Relaxed structures from a DFT study of these cases:
- an inhibitor layer of (dimethylamino)trimethylsilane (bound by SiMe3(NMe2) + H* → SiC3H9* + C2H7N) on amorphous WO3 with 4.1 OH per nm² (a model of tungsten's native oxide)
- a full inhibitor layer of (dimethylamino)trimethylsilane (bound by SiMe3(NMe2) + H* → SiC3H9* + C2H7N) on amorphous WO3 with 4.1 OH per nm² (a model of tungsten's native oxide)

They can include metastable forms and reference structures, such as a clean host or a free molecule. Learned potentials proposed many of the starting structures, and made any amorphous part.

A slab (C15H46O75Si5W24), relaxed in r2SCAN+rVV10 with the first 41 atoms held:
165
Lattice="13 0 0 -6.5 11.2583 0 0 0 27.5" pbc="T T F"
O 9.265 6.312 6
O 4.03 7.802 6.834
O 5.083 1.396 6.901
O 6.802 7.093 6.995
W 8.525 6.497 7.505
O 9.619 2.319 7.848
W 5.19 7.299 7.954
O -4.59 11.031 8.09
O 8.461 4.839 8.161
O -3.351 7.589 8.39
W 5.209 1.922 8.495
O -0.436 8.037 8.541
O 4.078 3.421 8.591
O 6.772 2.964 8.651
O 0 2.267 8.779
O 4.562 5.848 8.786
O 1.914 5.646 9.039
W 8.707 3.062 9.056
O 5.324 8.605 9.173
O 6.236 0.538 9.312
O -2.498 9.727 9.434
O 3.776 1.086 9.534
O 7.17 6.813 9.628
W -1.751 8.041 9.59
W 3.143 4.679 9.686
W -3.952 10.958 9.659
O -5.116 9.355 10.006
O -2.032 6.262 10.066
O 8.383 1.628 10.191
O 9.856 3.882 10.182
O 2.038 3.284 10.321
W 0.402 2.379 10.407
O 1.269 0.734 10.642
W 6.707 8.163 10.662
O -0.513 4.042 10.75
W 7.045 0.512 11.014
O 11.819 1.503 11.228
O 2.555 7.682 11.188
O 1.342 10.29 11.179
O 3.686 5.254 11.291
O -0.996 8.367 11.286
O 5.704 9.834 11.39
W -1.961 4.91 11.467
O 5.296 7.266 11.608
O 5.358 0.183 11.71
O -3.505 10.373 11.76
O 9.21 5.729 11.99
W 11.593 0.001 12.218
O 7.727 7.904 12.223
O -1.026 6.085 12.449
W 3.594 7.055 12.361
O 7.266 1.61 12.556
O 3.19 1.668 12.593
O 3.43 11.043 12.666
O 0.642 2.79 12.821
O 10.539 3.753 12.826
W 3.882 0.151 12.91
W -0.739 8.126 13.164
O 1.028 8.774 13.237
W 8.733 6.783 13.35
O 2.331 6.093 13.425
O -2.719 7.677 13.359
O 3.684 8.513 13.503
O -1.383 9.667 13.64
O 12.496 0.127 13.745
O 7.2 5.878 14.037
O 4.564 5.847 14.076
O 5.282 0.934 14.151
W 2.322 9.718 14.291
W 6.806 1.86 14.418
O 6.124 3.47 14.365
O 7.968 0.01 14.461
W 0.76 3.207 14.505
O -3.687 10.851 14.505
O 2.662 3.422 14.648
O 9.621 5.464 14.575
O 8.626 2.836 14.655
O -0.433 7.211 14.748
W 10.157 3.757 14.83
O -0.942 3.932 14.756
H 0.038 6.34 14.873
O 8.312 8.086 14.937
W 2.964 5.267 15.055
O 10.846 1.802 15.151
O 1.051 5.027 15.195
O 4.027 10.459 15.307
W 6.006 5.454 15.422
O 0.443 1.753 15.53
W -4.589 9.729 15.612
W 11.789 0.403 15.674
O 1.913 8.941 15.742
H -1.499 10.051 15.663
O 6.747 10.333 15.972
O 4.392 4.612 16.112
H 3.494 1.163 16.246
O 5.937 6.96 16.222
O 6.699 1.508 16.269
O 2.72 6.535 16.362
H -1.905 7.088 16.413
H 0.07 9.726 16.383
C -0.925 10.118 16.577
O 10.272 4.012 16.675
O 7.011 4.546 16.705
H -3.519 6.738 17.007
O -3.804 9.628 17.122
Si 5.664 0.577 17.224
C 3.987 1.397 17.191
H 0.432 5.192 17.154
H 4.038 2.481 17.26
C -2.462 6.735 17.281
H 0.132 7.645 17.254
H 4.501 8.581 17.307
H -1.402 9.487 17.324
O 11.698 0.595 17.496
H -0.037 3.535 17.519
C -0.163 4.579 17.818
Si -1.968 5.028 17.804
H 3.176 9.663 17.757
Si 2.508 7.269 17.868
H 3.368 1.011 18.006
C 3.662 8.717 17.993
H -2.325 7.452 18.093
H 7.879 2.086 18.212
C 0.727 7.709 18.162
H 9.266 3.109 18.421
Si 7.064 4.339 18.369
H 4.593 4.215 18.471
H 0.662 8.74 18.514
H 6.272 9.198 18.501
C 8.246 2.96 18.743
H 8.267 6.546 18.736
H 1.166 1.844 18.796
H 0.224 4.679 18.833
H 6.518 6.662 18.835
H 0.284 7.064 18.922
H -5.287 10.117 18.918
H 0.848 11.153 18.899
C 6.342 0.322 18.957
H 4.058 8.761 19.01
Si 12.234 0.316 19.08
H 5.298 2.733 19.084
C 5.416 3.81 19.051
H 2.623 5.065 19.085
C 7.376 6.034 19.094
C 3 6.081 19.216
C 6.661 9.966 19.166
H 4.079 6.036 19.349
H -0.803 10.819 19.409
H 6.382 1.17 19.634
C 0.407 1.673 19.563
C -2.438 4.773 19.598
H -0.09 2.619 19.77
H 8.237 2.74 19.815
H 9.535 4.986 19.873
H 3.511 10.831 19.923
H 10.184 1.325 19.994
H -2.179 3.777 19.962
C 10.71 0.38 20.141
H 5.325 4.186 20.074
H -1.796 5.486 20.13
H 2.573 6.474 20.145
H 7.425 5.982 20.185
H 6.612 9.58 20.189
H 0.927 1.361 20.474
H 10.99 0.311 21.196

A slab (C9H30O75Si3W24), relaxed in r2SCAN+rVV10 with the first 41 atoms held:
141
Lattice="13 0 0 -6.5 11.2583 0 0 0 27.5" pbc="T T F"
O 9.265 6.312 6
O 4.03 7.802 6.834
O 5.083 1.396 6.901
O 6.802 7.093 6.995
W 8.525 6.497 7.505
O 9.619 2.319 7.848
W 5.19 7.299 7.954
O -4.59 11.031 8.09
O 8.461 4.839 8.161
O -3.351 7.589 8.39
W 5.209 1.922 8.495
O -0.436 8.037 8.541
O 4.078 3.421 8.591
O 6.772 2.964 8.651
O 0 2.267 8.779
O 4.562 5.848 8.786
O 1.914 5.646 9.039
W 8.707 3.062 9.056
O 5.324 8.605 9.173
O 6.236 0.538 9.312
O -2.498 9.727 9.434
O 3.776 1.086 9.534
O 7.17 6.813 9.628
W -1.751 8.041 9.59
W 3.143 4.679 9.686
W -3.952 10.958 9.659
O -5.116 9.355 10.006
O -2.032 6.262 10.066
O 8.383 1.628 10.191
O 9.856 3.882 10.182
O 2.038 3.284 10.321
W 0.402 2.379 10.407
O 1.269 0.734 10.642
W 6.707 8.163 10.662
O -0.513 4.042 10.75
W 7.045 0.512 11.014
O 11.819 1.503 11.228
O 2.555 7.682 11.188
O 1.342 10.29 11.179
O 3.686 5.254 11.291
O -0.996 8.367 11.286
O 5.697 9.819 11.345
W -1.938 4.934 11.452
O 5.268 7.284 11.63
O 5.365 0.194 11.743
O -3.505 10.387 11.782
O 9.235 5.736 11.983
O 7.732 7.873 12.198
W 5.125 11.239 12.224
O -1.007 6.107 12.438
W 3.582 7.047 12.368
O 7.258 1.651 12.515
O 3.215 1.668 12.664
O 3.473 10.992 12.714
O 10.613 3.757 12.793
O 0.634 2.836 12.893
W 3.881 0.13 12.952
W -0.713 8.158 13.169
W 8.763 6.783 13.349
O -2.723 7.717 13.37
O 1.005 8.648 13.37
O 2.379 6.006 13.484
O 3.598 8.449 13.573
O 12.6 0.027 13.685
O -1.353 9.703 13.661
O 7.245 5.856 14.017
O 4.655 5.861 14.112
O 5.296 0.935 14.236
W 6.801 1.879 14.34
O 6.106 3.484 14.306
O 8.626 2.87 14.418
O 1.418 11.244 14.418
W 2.4 9.764 14.456
O -3.687 10.87 14.549
W 0.72 3.257 14.571
O 9.697 5.475 14.568
W 10.159 3.693 14.734
O 10.919 1.819 14.814
O 2.608 3.497 14.762
O -0.902 4.083 14.814
O -0.621 7.134 14.813
H -1.4 6.56 14.906
O 8.218 8.153 14.856
W 3.105 5.3 15.105
O 3.969 10.476 15.345
W 6.119 5.426 15.44
H 0.508 5.836 15.363
O 0.431 1.789 15.539
O 1.114 5.075 15.535
W -4.659 9.759 15.615
W 11.769 0.487 15.717
O 1.828 9.015 15.867
O 4.493 4.588 16.137
O 6.707 10.432 16.073
O 7.042 1.774 16.217
O 2.924 6.655 16.311
O 6.126 6.887 16.312
H -0.406 10.028 16.373
H -1.806 11.09 16.55
H 7.289 3.48 16.553
O 10.107 3.765 16.574
O 7.217 4.461 16.594
H -2.118 6.843 16.97
O -3.809 9.548 17.071
C -0.917 10.712 17.054
O 11.435 0.899 17.332
H 9.168 6.553 17.286
Si 6.669 0.854 17.581
H 0.296 7.078 17.559
H 3.862 9.216 17.6
H -0.075 4.572 17.654
C -2.822 6.396 17.674
H 2.2 10.735 17.701
H -1.258 10.136 17.918
Si -2.529 4.59 17.999
Si 2.743 7.048 17.959
H 4.891 2.454 18.175
H 0.838 8.604 18.231
C 8.271 0.272 18.312
C 0.974 7.525 18.289
H 4.983 8.025 18.256
C 3.96 8.398 18.315
H 9.009 1.073 18.369
C -0.762 4.182 18.407
H -0.631 3.099 18.469
H 2.484 4.668 18.63
H -2.739 6.964 18.605
C 5.75 2.026 18.698
H 4.183 5.154 18.687
C 3.163 5.487 18.885
H 6.379 2.851 19.038
H 8.283 4.183 19.042
C 9.319 3.982 19.319
H 0.67 7.184 19.282
H 3.792 8.806 19.315
H 1.623 11.132 19.32
H -0.48 4.617 19.369
H 9.434 2.913 19.506
H 5.377 1.502 19.582
H 3.067 5.666 19.96
H 9.524 4.508 20.255
